Relaxed structures: P2/c GdTaO4(010) on C2/m Zn2V2O7(110)

1 cell of GdTaO4(010) on 1 of Zn2V2O7(110), with [100] along [001]; the film is strained by +0.3% and −4.2% in the plane and +1.8% along its normal. The learned potential PET-MAD placed the film on the substrate, for up to three pairs of terminations. DFT then relaxed up to 6 Å on each side of the interface, with the rest of the substrate held and the rest of the film rigid, and the same atoms of each slab alone.

The interface (8 Gd, 60 O, 8 Ta, 8 V and 8 Zn atoms), relaxed in r2SCAN+rVV10:
92
Lattice="4.9676 0 0 -0.7805 5.263 0 0 0 56" pbc="T T F"
O 4.571 2.389 7.306
O 2.703 0.078 7.438
Zn 0.999 3.667 7.947
V 3.469 1.421 8.161
O 2.31 2.457 8.914
O 4.417 0.749 9.477
O 0.381 3.949 9.8
V -0.548 5.051 10.686
Zn 1.823 2.77 10.943
O 1.154 0.965 11.489
O 3.063 4.314 11.52
O 0.576 3.763 12.347
O 3.314 1.865 12.486
Zn 2.626 0.043 12.893
V 4.232 3.072 13.254
O 3.314 4.16 14.182
O 0.142 2.174 14.469
O 1.938 0.188 14.755
V 1.02 1.276 15.684
Zn 2.626 4.305 16.044
O 1.938 2.483 16.451
O 4.662 0.594 16.607
O 2.151 0.036 17.361
O 4.094 3.41 17.517
Zn 3.407 1.587 17.925
V 0.045 4.617 18.285
O 4.875 0.442 19.213
O 0.923 3.719 19.5
O 2.719 1.733 19.786
V 1.8 2.821 20.715
Zn 4.187 0.587 21.075
O 2.738 4.024 21.457
O 0.463 2.135 21.629
O 2.89 1.575 22.363
O -0.052 4.951 22.613
Zn 4.184 3.116 22.945
V 1.562 0.963 23.333
O 0.541 2.02 24.234
O 3.245 3.322 24.643
O 2.432 0.263 24.661
V 2.549 4.405 25.671
Zn 0.404 1.873 26.201
O 4.518 0.032 26.527
O 1.405 3.618 26.66
O 1.806 1.057 27.51
O 4.026 2.64 27.515
Gd 0.033 4.491 28.36
Ta 2.897 1.859 28.772
O 4.255 0.599 29.465
O 1.543 3.115 29.483
O 1.935 0.492 30.177
O 3.869 3.234 30.176
Ta 2.513 4.493 30.873
Gd 0.418 1.865 31.309
O 4.41 0.011 32.131
O 1.397 3.716 32.135
O 1.789 1.07 33.071
O 4.016 2.659 33.074
Gd 0.028 4.496 33.897
Ta 2.902 1.864 34.333
O 4.258 0.6 35.026
O 1.546 3.13 35.028
O 1.937 0.5 35.733
O 3.868 3.229 35.738
Ta 2.51 4.495 36.428
Gd 0.417 1.863 36.864
O 4.406 0.027 37.688
O 1.398 3.702 37.69
O 1.789 1.07 38.634
O 4.016 2.659 38.636
Gd 0.028 4.496 39.46
Ta 2.902 1.864 39.896
O 4.258 0.6 40.589
O 1.546 3.13 40.591
O 1.937 0.5 41.296
O 3.868 3.229 41.301
Ta 2.51 4.495 41.991
Gd 0.417 1.863 42.427
O 4.406 0.027 43.251
O 1.398 3.702 43.252
O 1.781 1.058 44.164
O 4.023 2.671 44.167
Gd 0.027 4.497 44.995
Ta 2.9 1.865 45.395
O 4.25 0.609 46.059
O 1.553 3.124 46.062
O 1.911 0.468 46.875
O 3.892 3.263 46.881
Ta 2.509 4.496 47.61
Gd 0.418 1.865 47.784
O 4.211 0.316 48.765
O 1.585 3.418 48.767

The slab of C2/m Zn2V2O7(110) alone (28 O, 8 V and 8 Zn atoms), relaxed in r2SCAN+rVV10:
44
Lattice="4.9676 0 0 -0.7805 5.263 0 0 0 33.6" pbc="T T F"
O 4.571 2.389 7.121
O 2.703 0.078 7.253
Zn 0.999 3.667 7.761
V 3.469 1.421 7.975
O 2.31 2.457 8.729
O 4.417 0.749 9.291
O 0.381 3.949 9.615
V -0.548 5.051 10.501
Zn 1.823 2.77 10.757
O 1.154 0.965 11.303
O 3.063 4.314 11.334
O 0.576 3.763 12.162
O 3.314 1.865 12.301
Zn 2.626 0.043 12.708
V 4.232 3.072 13.068
O 3.314 4.16 13.997
O 0.142 2.174 14.283
O 1.938 0.188 14.57
V 1.02 1.276 15.498
Zn 2.626 4.305 15.858
O 1.938 2.483 16.266
O 4.662 0.594 16.422
O 2.151 0.036 17.176
O 4.094 3.41 17.332
Zn 3.407 1.587 17.739
V 0.045 4.617 18.099
O 4.875 0.442 19.028
O 0.923 3.719 19.314
O 2.719 1.733 19.601
V 1.8 2.821 20.53
Zn 4.187 0.587 20.89
O 2.703 4.01 21.325
O 0.501 2.117 21.446
O 2.982 1.554 22.273
O -0.092 4.918 22.28
Zn 4.213 3.115 22.834
V 1.614 0.828 23.087
O 0.702 1.93 23.993
O 1.607 5.104 24.294
O 3.72 3.424 24.85
V 2.557 4.451 25.61
Zn 0.063 2.213 25.832
O 4.095 0.54 26.328
O 1.46 3.492 26.48

The strained slab of P2/c GdTaO4(010) alone (8 Gd, 32 O and 8 Ta atoms), relaxed in r2SCAN+rVV10:
48
Lattice="4.9676 0 0 -0.7805 5.263 0 0 0 34.56" pbc="T T F"
O 1.997 0.811 6.612
O 3.819 2.931 6.612
Gd 0.034 4.502 7.569
Ta 2.908 1.871 7.79
O 4.29 0.633 8.518
O 1.526 3.109 8.519
O 1.955 0.5 9.332
O 3.861 3.242 9.332
Ta 2.518 4.502 9.999
Gd 0.424 1.87 10.409
O 4.407 0.037 11.243
O 1.41 3.704 11.243
O 1.795 1.075 12.189
O 4.022 2.665 12.191
Gd 0.034 4.502 13.015
Ta 2.908 1.87 13.45
O 4.264 0.605 14.143
O 1.553 3.136 14.145
O 1.944 0.505 14.851
O 3.874 3.234 14.855
Ta 2.517 4.5 15.546
Gd 0.424 1.869 15.981
O 4.412 0.033 16.806
O 1.404 3.707 16.807
O 1.795 1.075 17.752
O 4.022 2.665 17.754
Gd 0.034 4.502 18.578
Ta 2.908 1.87 19.013
O 4.264 0.605 19.706
O 1.553 3.136 19.708
O 1.944 0.505 20.414
O 3.874 3.234 20.418
Ta 2.517 4.5 21.109
Gd 0.424 1.869 21.544
O 4.412 0.033 22.369
O 1.404 3.707 22.37
O 1.787 1.063 23.282
O 4.029 2.676 23.284
Gd 0.033 4.503 24.112
Ta 2.906 1.871 24.513
O 4.257 0.614 25.176
O 1.56 3.13 25.179
O 1.917 0.473 25.993
O 3.899 3.269 25.998
Ta 2.516 4.501 26.727
Gd 0.424 1.87 26.902
O 4.217 0.321 27.882
O 1.591 3.424 27.884
